Relaxed structures from a DFT study of one He atom in amorphous SiBCN with 8% H (modelled as Si28B24N54C8H10)

They can include metastable forms, forms that only their symmetry keeps from distorting, and reference structures, such as a clean host or a free molecule. Many lattices were held, and may come from another functional. Learned potentials proposed many of the starting structures, and made any amorphous part.

A cell of the film with one added He (24 B, 8 C, 10 H, 1 He, 54 N and 28 Si atoms), relaxed in r2SCAN+rVV10:
125
Lattice="10.8707 -0.2289 -0.0519 -0.2231 10.5665 0.1916 -0.0563 0.1841 11.2328" pbc="T T T"
H 7.133 0.14 0.091
H 8.904 4.263 0.078
N 10.805 0.007 0.336
Si 4.981 7.1 0.443
N 2.231 1.041 0.616
N 3.284 4.318 0.618
H 2.529 3.653 0.719
Si 8.477 2.128 0.798
N 9.196 3.673 0.858
B 0.846 1.215 0.966
N 6.676 7.358 0.979
N 8.702 8.893 1.059
B 9.355 10.22 1.178
Si 5.673 2.996 1.525
N 3.85 6.821 1.639
N 8.996 0.74 1.708
N 6.96 1.946 1.667
N 4.171 10.14 1.696
Si 3.264 0.836 1.964
N 0.587 2.119 2.034
Si 3.911 5.121 2.038
B 9.302 4.271 2.179
Si 7.08 5.958 2.212
Si 7.569 8.443 2.327
N 4.321 2.188 2.499
C 5.773 4.618 2.459
N 8.677 5.478 2.553
Si 7.622 0.823 2.755
N 6.747 9.8 2.892
B 0.475 3.162 3.025
B 0.631 1.095 3.122
Si 5.045 9.666 3.121
N 10.044 3.541 3.189
Si 3.207 7.169 3.18
H 0.903 7.533 3.288
C 2.052 0.496 3.412
N 2.802 5.402 3.359
N 1.775 8.025 3.495
C 7.353 7.194 3.62
N 4.536 8.18 3.79
N 10.479 0.896 4.077
B 8.507 6.094 4.098
N 5.2 0.226 4.192
Si 4.745 1.836 4.193
N 7.902 1.774 4.19
B 2.315 1.861 4.312
Si 9.502 2.368 4.295
C 1.481 3.156 4.285
B 2.485 4.394 4.435
Si 6.219 4.505 4.421
Si 1.582 9.408 4.478
Si 5.831 7.405 4.623
N 9.745 6.619 4.846
N 5.215 5.838 4.878
N 7.817 4.985 4.975
H 10.397 5.839 4.968
N -0.041 9.483 5.131
B 0.105 0.325 5.259
N 3.39 1.775 5.285
C 5.76 2.894 5.281
H 5.055 10.327 5.293
B 7.095 2.019 5.405
N 3.265 4.503 5.618
B 0.656 2.559 5.677
B 4.032 5.755 5.663
N 10.168 2.829 5.836
Si 10.17 7.906 5.913
N 2.535 9.387 5.919
N 6.086 8.066 6.248
Si 2.839 0.467 6.281
C 0.977 1.118 6.391
B 7.939 5.137 6.445
Si 4.301 3.461 6.501
N 7.751 1.447 6.576
B 7.483 7.698 6.597
N 8.649 8.559 6.7
C 3.691 6.768 6.756
N 0.677 7.566 6.948
Si 2.385 8.015 7.012
Si 9.095 2.534 7.108
B 5.03 7.507 7.069
N 7.638 6.378 7.203
N 8.124 3.957 7.31
N 5.221 4.682 7.444
H 0.511 6.668 7.408
N 3.94 0.226 7.595
B 7.205 1.139 7.872
N 3.543 2.78 7.94
Si 0.344 0.746 8.145
B 4.281 5.735 8.08
Si 6.611 3.976 8.157
Si 8.582 9.254 8.312
Si 4.558 1.524 8.546
N 9.929 1.727 8.479
N 5.183 7.146 8.542
N 7.998 0.151 8.61
C 6.276 2.159 8.631
N 2.938 8.605 8.623
N 10.193 9.601 8.695
B 2.747 10.065 8.683
Si 6.969 6.661 8.798
H -0.035 9.046 8.846
B 2.939 3.686 8.916
N 1.824 0.304 9.051
N 3.386 5.052 9.204
B 8.769 1.236 9.289
B 4.154 8.109 9.255
He 10.507 5.303 9.448
N 6.952 5.095 9.512
N 7.777 8.078 9.467
N 2.04 2.974 9.785
N 4.179 0.891 10.14
B 6.716 2.432 10.115
Si 2.499 1.358 10.213
N 8.076 1.981 10.375
H 1.505 3.517 10.454
B 5.989 4.776 10.536
B 3.725 5.1 10.619
N 4.441 8.536 10.608
N 5.018 5.771 10.949
N 5.911 3.397 10.99
Si 7.425 8.712 11.061
N 6.361 10.074 11.169
H 0.093 10.291 11.212
Si 4.662 10.161 11.256

A cell of the film with one added He (24 B, 8 C, 10 H, 1 He, 54 N and 28 Si atoms), relaxed in r2SCAN+rVV10:
125
Lattice="10.8707 -0.2289 -0.0519 -0.2231 10.5665 0.1916 -0.0563 0.1841 11.2328" pbc="T T T"
H 7.145 0.144 0.047
H 8.913 4.266 0.037
N 10.817 0.009 0.296
Si 4.992 7.103 0.402
N 2.242 1.044 0.575
N 3.294 4.322 0.577
H 2.541 3.655 0.68
Si 8.489 2.131 0.757
N 9.208 3.676 0.817
B 0.857 1.217 0.925
N 6.688 7.361 0.938
N 8.713 8.895 1.018
B 9.366 10.223 1.137
Si 5.684 2.999 1.484
N 6.972 1.949 1.626
N 3.861 6.824 1.599
N 9.007 0.743 1.667
N 4.182 10.143 1.655
Si 3.275 0.839 1.924
N 0.598 2.121 1.993
Si 3.922 5.124 1.998
B 9.314 4.275 2.138
Si 7.091 5.961 2.171
Si 7.58 8.446 2.286
C 5.784 4.621 2.419
N 4.332 2.19 2.459
N 8.687 5.481 2.512
Si 7.633 0.826 2.714
N 6.758 9.803 2.852
B 0.487 3.165 2.984
B 0.642 1.098 3.082
N 10.055 3.544 3.148
Si 3.218 7.172 3.139
Si 5.056 9.669 3.081
H 0.914 7.536 3.248
N 2.813 5.404 3.319
C 2.063 0.499 3.372
N 1.786 8.027 3.455
C 7.364 7.196 3.58
N 4.547 8.183 3.75
N 10.491 0.899 4.036
N 7.914 1.777 4.149
B 8.518 6.097 4.057
N 5.211 0.229 4.152
Si 4.757 1.839 4.152
C 1.492 3.159 4.244
B 2.326 1.864 4.272
Si 9.514 2.371 4.254
B 2.496 4.397 4.394
Si 6.23 4.508 4.38
Si 1.594 9.411 4.438
Si 5.842 7.408 4.583
N 5.225 5.841 4.838
N 9.757 6.622 4.806
N 7.828 4.989 4.935
H 10.408 5.842 4.927
N -0.03 9.486 5.09
B 0.116 0.328 5.218
N 3.402 1.779 5.245
C 5.771 2.897 5.24
H 5.064 10.329 5.252
B 7.106 2.022 5.364
B 0.667 2.562 5.636
N 3.276 4.506 5.578
B 4.043 5.758 5.622
N 10.179 2.832 5.795
Si 10.181 7.909 5.873
N 2.546 9.389 5.879
Si 2.85 0.47 6.241
N 6.097 8.068 6.207
C 0.988 1.121 6.35
B 7.95 5.141 6.405
N 7.762 1.45 6.535
Si 4.312 3.464 6.46
B 7.494 7.701 6.556
C 3.702 6.771 6.716
N 8.66 8.562 6.659
N 0.688 7.57 6.91
B 5.042 7.51 7.029
Si 2.396 8.018 6.972
Si 9.106 2.537 7.067
N 7.65 6.381 7.163
N 8.135 3.96 7.27
N 5.233 4.685 7.404
H 0.519 6.675 7.375
N 3.951 0.229 7.554
B 7.217 1.142 7.831
N 3.554 2.783 7.899
B 4.292 5.737 8.039
Si 0.355 0.75 8.105
Si 6.622 3.979 8.116
Si 8.594 9.257 8.272
N 9.94 1.731 8.439
Si 4.57 1.527 8.505
N 5.195 7.149 8.502
N 8.01 0.154 8.569
C 6.287 2.162 8.59
N 2.95 8.608 8.582
B 2.758 10.068 8.643
N 10.205 9.604 8.654
Si 6.98 6.664 8.758
H -0.024 9.049 8.805
B 2.95 3.689 8.876
N 1.835 0.307 9.011
B 8.78 1.24 9.248
N 3.397 5.055 9.163
B 4.165 8.112 9.215
He 10.548 5.248 9.393
N 7.789 8.081 9.426
N 6.963 5.098 9.471
N 2.051 2.977 9.744
N 4.191 0.894 10.099
B 6.727 2.435 10.074
Si 2.51 1.361 10.173
N 8.088 1.984 10.334
H 1.517 3.52 10.413
B 6 4.779 10.495
B 3.736 5.103 10.578
N 4.452 8.539 10.568
N 5.922 3.4 10.949
N 5.028 5.774 10.908
Si 7.437 8.714 11.021
N 6.372 10.077 11.127
Si 4.674 10.164 11.216
H 0.105 10.293 11.172

A cell of the film with one added He (24 B, 8 C, 10 H, 1 He, 54 N and 28 Si atoms), relaxed in r2SCAN+rVV10:
125
Lattice="10.8707 -0.2289 -0.0519 -0.2231 10.5665 0.1916 -0.0563 0.1841 11.2328" pbc="T T T"
H 7.136 0.134 0.124
H 8.908 4.258 0.113
N 10.808 -0.002 0.374
Si 4.983 7.093 0.48
N 2.234 1.034 0.653
N 3.287 4.311 0.655
Si 8.48 2.123 0.834
H 2.532 3.645 0.757
N 9.2 3.668 0.894
B 0.848 1.207 1.003
N 6.678 7.352 1.017
N 8.704 8.885 1.097
B 9.357 10.213 1.215
Si 5.675 2.989 1.562
N 8.998 0.734 1.745
N 6.963 1.941 1.704
N 3.851 6.814 1.676
N 4.173 10.134 1.733
Si 3.266 0.829 2.002
N 0.589 2.111 2.071
Si 3.913 5.114 2.076
B 9.306 4.266 2.215
Si 7.083 5.951 2.249
Si 7.571 8.437 2.365
N 4.323 2.18 2.536
C 5.775 4.612 2.497
N 8.679 5.472 2.59
Si 7.624 0.817 2.792
N 6.749 9.794 2.93
B 0.477 3.155 3.061
B 0.633 1.088 3.159
N 10.046 3.533 3.224
Si 3.208 7.163 3.216
Si 5.047 9.659 3.159
H 0.904 7.529 3.317
C 2.054 0.489 3.45
N 2.803 5.395 3.396
N 1.777 8.018 3.531
C 7.355 7.187 3.658
N 4.537 8.173 3.827
N 10.481 0.889 4.114
B 8.509 6.088 4.136
N 5.202 0.218 4.231
Si 4.747 1.829 4.23
N 7.904 1.767 4.227
B 2.316 1.854 4.35
Si 9.504 2.361 4.332
C 1.483 3.149 4.322
B 2.487 4.387 4.472
Si 6.22 4.498 4.459
Si 1.584 9.401 4.516
Si 5.833 7.398 4.661
N 5.216 5.831 4.916
N 9.747 6.612 4.886
N 7.819 4.979 5.013
H 10.399 5.832 5.008
N -0.04 9.476 5.169
B 0.107 0.318 5.296
N 3.392 1.768 5.323
C 5.762 2.887 5.318
H 5.055 10.319 5.331
B 7.097 2.012 5.441
B 0.658 2.552 5.714
N 3.267 4.496 5.655
B 4.033 5.748 5.7
N 10.17 2.821 5.873
Si 10.171 7.899 5.952
N 2.536 9.379 5.957
Si 2.84 0.459 6.318
N 6.087 8.059 6.285
C 0.978 1.111 6.428
Si 4.302 3.454 6.538
B 7.941 5.131 6.483
N 7.753 1.441 6.613
B 7.484 7.691 6.634
N 8.65 8.553 6.738
C 3.692 6.761 6.794
N 0.676 7.562 6.992
Si 9.097 2.528 7.145
B 5.032 7.5 7.106
Si 2.385 8.007 7.051
N 7.64 6.371 7.24
N 8.127 3.951 7.348
N 5.223 4.675 7.482
H 0.507 6.668 7.461
N 3.942 0.219 7.632
B 7.207 1.133 7.909
N 3.545 2.773 7.977
B 4.283 5.728 8.117
Si 0.346 0.74 8.183
Si 6.613 3.97 8.194
Si 8.584 9.248 8.35
N 9.931 1.72 8.516
N 8 0.145 8.647
Si 4.56 1.517 8.583
N 5.185 7.139 8.579
C 6.277 2.153 8.668
N 2.94 8.598 8.661
N 10.195 9.595 8.733
B 2.749 10.058 8.721
Si 6.97 6.654 8.836
H -0.034 9.039 8.881
B 2.942 3.679 8.954
N 1.826 0.298 9.089
N 3.388 5.045 9.241
B 8.771 1.23 9.325
B 4.156 8.102 9.292
N 6.954 5.089 9.549
N 7.779 8.071 9.504
N 2.043 2.967 9.823
N 4.182 0.884 10.176
B 6.718 2.425 10.152
Si 2.501 1.351 10.251
N 8.078 1.975 10.412
H 1.508 3.51 10.492
B 5.991 4.769 10.573
N 4.443 8.529 10.646
B 3.728 5.093 10.657
N 5.913 3.39 11.027
N 5.02 5.764 10.987
He 0.762 6.868 11.017
Si 7.428 8.705 11.099
N 6.363 10.068 11.206
Si 4.665 10.155 11.293
H 0.097 10.282 11.251

A cell of the film with one added He (24 B, 8 C, 10 H, 1 He, 54 N and 28 Si atoms), relaxed in r2SCAN+rVV10:
125
Lattice="10.9012 0.1096 -0.1954 0.1128 10.5023 0.195 -0.1975 0.1943 11.1791" pbc="T T T"
N 1.055 0.58 -0.002
B 2.426 1.247 0.045
Si 7.828 2.067 0.099
N 7.619 3.771 0.116
N 5.04 3.926 0.119
B 7.393 7.072 0.094
H 8.495 4.273 0.254
N 0.298 7.455 0.252
Si 3.377 3.785 0.493
N 10.823 3.091 0.699
B 9.88 7.257 0.656
B 1.659 7.616 0.802
Si 9.976 1.524 0.932
Si 3.525 9.667 0.886
N 2.734 2.304 1.008
Si 6.362 4.512 1.113
N 7.064 6.067 1.072
N 5.217 9.783 1.145
B 6.14 8.675 1.175
B 1.117 10.519 1.568
N 8.481 1.839 1.745
N 3.171 4.892 1.713
N 10.635 0.198 1.811
B 1.9 5.515 1.914
N 9.569 6.847 2.039
N 1.99 6.983 2.036
B 0.363 3.444 2.186
N 0.707 4.865 2.284
N 6.927 8.286 2.347
C 2.52 10.385 2.315
Si 7.864 6.806 2.394
Si 2.376 1.88 2.6
C 5.703 4.309 2.974
Si 10.724 6.045 3.15
H 6.929 8.976 3.095
B 8.399 1.959 3.162
Si 3.881 4.476 3.17
Si 10.676 0.814 3.417
C 0.617 2.361 3.367
N 3.454 2.761 3.594
Si 2.346 7.087 3.699
N 7.713 5.853 3.78
N 9.022 0.903 4.027
N 7.778 3.021 4.003
B 6.35 5.334 4.014
Si 2.865 9.977 4.055
Si 6.051 2.726 4.217
N 0.702 7.171 4.211
N 3.102 5.616 4.252
N 3.292 8.366 4.277
Si 8.524 4.467 4.462
C 10.304 4.72 4.521
N 1.207 10.388 4.637
N 6.419 0.944 4.732
N 3.847 0.352 4.928
B 7.955 0.491 4.983
B 3.42 2.986 5.044
H 4.011 8.133 4.957
Si 0.56 3.115 5.123
H 9.399 7.037 5.062
B 5.274 0.222 5.377
N 5.947 5.526 5.375
N 4.824 3.305 5.479
B 0.703 9.631 5.599
N 2.195 3.529 5.694
B 0.534 7.273 5.689
H 3.293 0.248 5.796
Si 2.597 5.233 5.91
N 9.998 6.867 5.885
B 4.966 4.659 5.998
B 9.911 5.343 5.994
N 8.287 4.906 6.23
N 1.629 6.573 6.388
N 0.022 2.029 6.55
N 7.661 7.805 6.477
C 8.542 10.271 6.527
Si 7.067 6.188 6.554
C 0.246 8.81 6.593
Si 9.396 8.308 6.842
N 5.547 9.919 6.804
N 4.012 5.28 6.894
Si 9.593 1.09 7.018
B 8.881 3.863 7.168
Si 7.138 9.308 7.243
H 7.501 2.251 7.334
C 10.312 4.448 7.261
N 8.491 2.489 7.388
H 2.494 0.768 7.806
B 0.067 2.95 7.759
B 1.583 6.622 7.792
N 2.712 10.255 7.923
N 6.242 5.938 8.072
Si 1.094 9.467 8.122
Si 4.368 9.65 8.101
Si 4.552 6.301 8.184
He 4.183 2.647 8.419
N 1.595 5.283 8.354
N 4.164 7.994 8.407
B 0.157 5.019 8.542
N 10.734 10.732 8.487
N 9.554 7.87 8.578
H 6.813 6.242 8.86
C 1.395 7.758 8.857
N 7.309 8.835 8.941
N 0.166 2.663 9.229
B 2.43 5.132 9.484
B 8.476 8.146 9.457
N 5.277 10.099 9.5
N 3.606 5.985 9.614
Si 10.59 1.228 9.683
N 10.556 5.471 9.685
Si 3.018 7.654 9.729
Si -0.071 7.126 9.783
B 6.232 9.054 9.833
H 5.047 4.329 10.323
Si 0.299 3.885 10.55
N 2.01 4.266 10.506
N 9.07 1.458 10.57
Si 4.964 0.515 10.703
N 3.273 0.714 10.667
N 6.09 1.74 10.876
N 8.546 7.597 10.858
H 5.522 2.615 11.032
N 6.174 8.254 11.038
N 2.643 8.456 11.265

A cell of the film with one added He (24 B, 8 C, 10 H, 1 He, 54 N and 28 Si atoms), relaxed in r2SCAN+rVV10:
125
Lattice="10.9012 0.1096 -0.1954 0.1128 10.5023 0.195 -0.1975 0.1943 11.1791" pbc="T T T"
N 1.053 0.58 0.001
B 2.425 1.247 0.046
Si 7.827 2.065 0.1
N 7.616 3.768 0.112
N 5.039 3.922 0.117
B 7.39 7.069 0.087
H 8.492 4.271 0.249
N 0.297 7.453 0.25
Si 3.376 3.785 0.491
N 10.823 3.092 0.699
B 9.878 7.248 0.651
B 1.657 7.616 0.801
Si 9.975 1.526 0.935
Si 3.523 9.667 0.884
N 2.733 2.304 1.008
Si 6.36 4.509 1.109
N 7.06 6.064 1.065
N 5.214 9.779 1.141
B 6.135 8.669 1.168
B 1.115 10.521 1.572
N 8.481 1.844 1.748
N 3.173 4.894 1.71
N 10.634 0.201 1.816
B 1.902 5.517 1.912
N 9.566 6.83 2.029
N 1.992 6.985 2.035
B 0.367 3.445 2.185
N 0.712 4.865 2.283
N 6.923 8.279 2.338
C 2.52 10.385 2.315
Si 7.862 6.799 2.386
Si 2.378 1.881 2.601
C 5.703 4.314 2.973
Si 10.723 6.04 3.147
H 6.914 8.966 3.088
B 8.4 1.97 3.165
Si 3.882 4.479 3.168
Si 10.678 0.825 3.421
C 0.622 2.365 3.367
N 3.457 2.763 3.594
Si 2.344 7.087 3.698
N 7.713 5.857 3.78
He 9.181 8.755 3.931
N 9.027 0.926 4.036
N 7.773 3.029 4.003
B 6.35 5.338 4.014
Si 2.864 9.979 4.056
Si 6.047 2.731 4.215
N 0.7 7.167 4.208
N 3.103 5.617 4.252
N 3.288 8.367 4.279
Si 8.523 4.471 4.465
C 10.303 4.718 4.521
N 1.208 10.393 4.64
N 6.419 0.95 4.732
N 3.848 0.353 4.926
B 7.956 0.507 4.987
B 3.421 2.989 5.044
H 4.005 8.133 4.961
Si 0.561 3.116 5.124
H 9.396 7.023 5.07
B 5.275 0.225 5.376
N 5.948 5.527 5.376
N 4.824 3.306 5.48
B 0.704 9.635 5.601
N 2.196 3.531 5.694
B 0.534 7.271 5.686
H 3.294 0.25 5.795
Si 2.599 5.234 5.91
N 10.001 6.864 5.889
B 4.968 4.66 6
B 9.914 5.34 5.997
N 8.288 4.908 6.232
N 1.631 6.575 6.387
N 7.663 7.807 6.477
C 8.541 10.278 6.526
N 0.024 2.029 6.551
Si 7.068 6.19 6.555
C 0.244 8.811 6.591
Si 9.398 8.306 6.844
N 5.548 9.92 6.801
N 4.013 5.278 6.898
Si 9.594 1.091 7.019
B 8.882 3.864 7.17
Si 7.14 9.312 7.241
H 7.502 2.252 7.337
C 10.314 4.446 7.262
N 8.491 2.491 7.39
H 2.495 0.77 7.802
B 0.068 2.948 7.761
B 1.584 6.624 7.79
N 2.712 10.255 7.92
N 6.243 5.941 8.073
Si 1.093 9.468 8.121
Si 4.368 9.65 8.097
Si 4.553 6.302 8.185
N 1.595 5.285 8.353
N 4.163 7.994 8.405
B 0.158 5.019 8.541
N 10.734 10.732 8.488
N 9.554 7.871 8.578
H 6.815 6.24 8.862
C 1.395 7.759 8.855
N 7.31 8.84 8.938
N 0.165 2.661 9.231
B 2.43 5.133 9.483
B 8.476 8.148 9.456
N 5.276 10.1 9.496
N 3.606 5.987 9.615
Si 10.589 1.227 9.685
N 10.556 5.47 9.684
Si 3.018 7.655 9.728
Si -0.07 7.126 9.782
B 6.231 9.055 9.828
H 5.047 4.319 10.319
Si 0.299 3.884 10.549
N 2.01 4.265 10.504
N 9.069 1.456 10.574
Si 4.962 0.513 10.701
N 3.272 0.714 10.666
N 6.089 1.736 10.878
N 8.544 7.595 10.855
H 5.52 2.61 11.036
N 6.17 8.25 11.03
N 2.64 8.457 11.263

A cell of the film with one added He (24 B, 8 C, 10 H, 1 He, 54 N and 28 Si atoms), relaxed in r2SCAN+rVV10:
125
Lattice="10.9012 0.1096 -0.1954 0.1128 10.5023 0.195 -0.1975 0.1943 11.1791" pbc="T T T"
N 1.062 0.588 -0.006
B 2.433 1.252 0.045
Si 7.837 2.074 0.094
N 7.613 3.773 0.098
N 5.04 3.917 0.119
B 7.391 7.056 0.093
H 8.486 4.282 0.23
N 0.293 7.452 0.254
Si 3.377 3.787 0.495
N 10.836 3.106 0.698
B 9.874 7.246 0.654
B 1.655 7.619 0.803
Si 9.987 1.549 0.93
Si 3.521 9.669 0.886
He 8.477 9.703 0.938
N 2.737 2.307 1.01
Si 6.361 4.503 1.111
N 7.065 6.053 1.071
N 5.212 9.768 1.147
B 6.112 8.643 1.184
B 1.12 10.529 1.565
N 8.492 1.861 1.743
N 3.172 4.895 1.715
N 10.64 0.216 1.806
B 1.903 5.523 1.916
N 9.557 6.851 2.042
N 1.995 6.99 2.036
B 0.369 3.456 2.188
N 0.708 4.877 2.288
C 2.521 10.388 2.315
Si 7.85 6.793 2.4
N 6.862 8.235 2.373
Si 2.376 1.884 2.602
C 5.703 4.302 2.976
H 6.854 8.925 3.121
B 8.401 1.963 3.161
Si 3.881 4.476 3.172
Si 10.718 6.051 3.152
Si 10.676 0.821 3.415
C 0.618 2.369 3.367
N 3.452 2.763 3.598
Si 2.345 7.09 3.7
N 7.713 5.843 3.786
N 9.02 0.901 4.022
N 7.778 3.018 4.011
B 6.35 5.327 4.019
Si 2.864 9.98 4.056
Si 6.051 2.722 4.221
N 0.701 7.176 4.209
N 3.103 5.619 4.254
N 3.289 8.369 4.28
Si 8.526 4.463 4.468
C 10.304 4.722 4.522
N 1.205 10.393 4.636
N 6.418 0.941 4.732
N 3.847 0.352 4.93
B 7.955 0.49 4.981
B 3.419 2.987 5.048
H 4.009 8.137 4.959
Si 0.561 3.119 5.123
H 9.398 7.04 5.062
B 5.274 0.222 5.38
N 5.947 5.52 5.379
N 4.824 3.3 5.485
B 0.702 9.636 5.598
N 2.195 3.533 5.697
B 0.535 7.277 5.688
H 3.292 0.248 5.798
Si 2.598 5.235 5.913
N 9.999 6.871 5.884
B 4.967 4.655 6.004
B 9.912 5.347 5.995
N 8.289 4.907 6.235
N 1.63 6.577 6.388
N 0.023 2.031 6.547
N 7.66 7.806 6.476
C 8.542 10.273 6.529
Si 7.068 6.188 6.555
C 0.248 8.815 6.593
Si 9.397 8.311 6.841
N 5.547 9.921 6.808
N 4.013 5.277 6.901
Si 9.595 1.092 7.019
B 8.886 3.866 7.172
Si 7.138 9.308 7.245
H 7.505 2.255 7.34
C 10.318 4.451 7.259
N 8.495 2.492 7.391
H 2.499 0.773 7.812
B 0.073 2.953 7.755
B 1.585 6.626 7.791
N 2.714 10.258 7.928
N 6.243 5.94 8.073
Si 1.095 9.471 8.123
Si 4.37 9.651 8.104
Si 4.554 6.303 8.187
N 1.6 5.288 8.354
N 4.163 7.994 8.406
B 0.162 5.022 8.539
N 10.735 10.736 8.488
N 9.555 7.87 8.576
H 6.815 6.239 8.862
C 1.395 7.761 8.857
N 7.307 8.828 8.943
N 0.178 2.669 9.225
B 2.435 5.136 9.484
B 8.474 8.134 9.454
N 5.28 10.093 9.506
N 3.609 5.99 9.618
Si 10.597 1.238 9.681
N 10.559 5.473 9.681
Si 3.018 7.657 9.729
Si -0.07 7.128 9.782
B 6.232 9.045 9.838
H 5.049 4.313 10.322
Si 0.306 3.891 10.546
N 2.015 4.269 10.505
N 9.083 1.486 10.566
Si 4.97 0.507 10.71
N 3.282 0.718 10.671
N 6.099 1.728 10.889
N 8.543 7.573 10.851
H 5.526 2.6 11.045
N 6.173 8.241 11.042
N 2.636 8.462 11.262

A cell of the film with one added He (24 B, 8 C, 10 H, 1 He, 54 N and 28 Si atoms), relaxed in r2SCAN+rVV10:
125
Lattice="10.9012 0.1096 -0.1954 0.1128 10.5023 0.195 -0.1975 0.1943 11.1791" pbc="T T T"
N 1.053 0.576 -0.003
B 2.424 1.242 0.044
Si 7.827 2.073 0.101
N 7.62 3.778 0.13
N 5.038 3.938 0.129
B 7.395 7.08 0.1
H 8.497 4.28 0.27
N 0.298 7.456 0.251
Si 3.373 3.78 0.497
N 10.822 3.084 0.699
B 9.881 7.255 0.656
B 1.657 7.614 0.806
Si 9.972 1.519 0.932
Si 3.531 9.669 0.886
N 2.736 2.295 1.009
Si 6.362 4.521 1.121
N 7.061 6.079 1.081
N 5.224 9.799 1.147
B 6.168 8.707 1.177
B 1.116 10.515 1.568
N 8.478 1.835 1.746
N 3.151 4.872 1.724
N 10.634 0.194 1.811
B 1.886 5.506 1.918
He 4.614 7.032 1.896
N 9.572 6.847 2.04
N 1.974 6.974 2.04
B 0.356 3.437 2.188
N 0.693 4.858 2.287
N 6.969 8.321 2.34
C 2.52 10.381 2.314
Si 7.87 6.819 2.398
Si 2.375 1.875 2.602
C 5.697 4.315 2.979
H 6.981 9.008 3.09
B 8.396 1.96 3.162
Si 3.873 4.468 3.176
Si 10.72 6.043 3.153
Si 10.674 0.811 3.418
C 0.615 2.357 3.369
N 3.454 2.751 3.6
Si 2.336 7.081 3.702
N 7.708 5.859 3.782
N 9.02 0.904 4.028
N 7.774 3.023 4.001
B 6.346 5.338 4.019
Si 2.863 9.972 4.054
Si 6.047 2.725 4.218
N 0.696 7.169 4.216
N 3.097 5.612 4.256
N 3.288 8.359 4.274
Si 8.519 4.47 4.463
C 10.3 4.718 4.524
N 1.205 10.383 4.637
N 6.417 0.943 4.733
N 3.846 0.342 4.928
B 7.953 0.491 4.983
H 4.008 8.126 4.954
B 3.418 2.982 5.05
Si 0.557 3.112 5.125
H 9.398 7.035 5.066
B 5.273 0.218 5.378
N 5.944 5.525 5.381
N 4.822 3.302 5.485
B 0.702 9.627 5.599
N 2.192 3.526 5.698
B 0.532 7.27 5.694
H 3.293 0.235 5.797
Si 2.595 5.23 5.916
N 9.997 6.864 5.889
B 4.965 4.656 6.005
B 9.909 5.341 5.997
N 8.284 4.904 6.232
N 1.629 6.571 6.392
N 7.66 7.803 6.479
C 8.541 10.27 6.527
N 0.02 2.026 6.551
Si 7.066 6.187 6.559
C 0.246 8.808 6.596
Si 9.396 8.305 6.844
N 5.547 9.916 6.805
N 4.011 5.275 6.903
Si 9.592 1.087 7.018
B 8.879 3.861 7.169
Si 7.138 9.307 7.243
H 7.499 2.248 7.331
C 10.31 4.445 7.263
N 8.489 2.487 7.384
H 2.496 0.768 7.804
B 0.065 2.947 7.761
B 1.583 6.621 7.796
N 2.713 10.254 7.924
N 6.241 5.938 8.077
Si 1.094 9.466 8.124
Si 4.37 9.65 8.104
Si 4.551 6.301 8.19
N 1.593 5.283 8.358
N 4.167 7.994 8.415
B 0.155 5.016 8.544
N 10.732 10.73 8.488
N 9.554 7.867 8.579
H 6.813 6.241 8.865
C 1.396 7.758 8.86
N 7.312 8.837 8.941
N 0.164 2.66 9.231
B 2.429 5.13 9.487
B 8.477 8.145 9.458
N 5.283 10.107 9.499
N 3.603 5.986 9.619
Si 10.587 1.226 9.684
N 10.556 5.468 9.688
Si 3.017 7.654 9.734
Si -0.071 7.124 9.785
B 6.239 9.064 9.835
H 5.041 4.342 10.331
N 2.01 4.259 10.506
N 9.066 1.457 10.57
Si 0.298 3.88 10.552
Si 4.964 0.525 10.7
N 3.272 0.712 10.661
N 6.087 1.754 10.868
N 8.548 7.594 10.859
H 5.521 2.627 11.033
N 6.184 8.272 11.046
N 2.644 8.455 11.272
